Relaxed point defects in ThLaAl3 (Cmcm)

Each is one defect in a periodic cell, named by the atoms that it adds and removes. Nearby atoms may have rearranged, and its site needn't be the most stable one. Unless it was free, the lattice is the bulk crystal's, which may come from another functional.

One interstitial H atom (Al12HLa4Th4, net moment 1.2 μB), relaxed in r2SCAN with the lattice free:
21
Lattice="-4.309 -0.0004 -4.3766 2.1533 -13.7842 0 -10.7712 13.7834 0" pbc="T T T"
Al -2.146 -10.605 -3.286
La -4.243 -8.12 -3.286
Al -4.424 -4.53 -3.286
Th -6.455 -1.878 -3.286
Al -8.605 0.648 -3.286
Al -4.298 0.651 -3.286
Al -8.606 3.175 -3.286
La -10.817 5.664 -3.286
H -12.916 6.884 -3.286
Al -10.64 9.258 -3.286
Th -12.914 11.892 -3.286
La -2.144 -5.63 -1.234
Th 0.011 -11.874 -1.098
Al -2.145 -9.233 -1.075
Al -4.298 -3.157 -1.098
Al -8.607 -0.625 -1.097
Al -4.298 -0.625 -1.098
Th -6.452 1.91 -1.097
Al -8.607 4.551 -1.12
Al -10.761 10.627 -1.097
La -8.606 8.153 -0.961
